Relaxed structures from a DFT study of gaseous TiF4(NH3); name: amminetetrafluorotitanium

They can include metastable forms and fragments. An ion may have rearranged or come apart. Learned potentials proposed many of the starting structures.

The neutral form of TiF4(NH3) (4 F, 3 H, 1 N and 1 Ti atoms, singlet), relaxed in ωB97X-D3(BJ):
9
pbc="F F F"
Ti 0.283 -0.984 0.189
F 0.76 -2.65 0.507
F -1.403 -1.266 -0.272
F 1.439 -0.608 -1.097
F 0.593 -0.294 1.789
N -0.344 1.194 -0.23
H 0.436 1.828 -0.092
H -1.094 1.48 0.391
H -0.67 1.3 -1.185

The cation of TiF4(NH3) (4 F, 3 H, 1 N and 1 Ti atoms, charge +1, doublet), relaxed in ωB97X-D3(BJ):
9
pbc="F F F"
Ti 1.16 -1.634 0.02
F 0.188 -2.968 0.512
F 0.108 -0.138 0.048
F 1.725 -1.835 -1.595
F 2.472 -1.387 1.109
N -1.414 1.991 -0.024
H -1.294 2.699 -0.752
H -2.144 2.14 0.676
H -0.801 1.132 0.005

The anion of TiF4(NH3) (4 F, 3 H, 1 N and 1 Ti atoms, charge -1, doublet), relaxed in ωB97X-D3(BJ):
9
pbc="F F F"
Ti 0.314 -0.985 0.204
F 0.915 -2.738 0.592
F -1.373 -1.182 -0.685
F 1.639 -0.551 -1.063
F 0.042 -0.431 1.984
N -0.298 1.264 -0.204
H 0.376 1.728 -0.796
H -0.441 1.768 0.66
H -1.174 1.126 -0.692
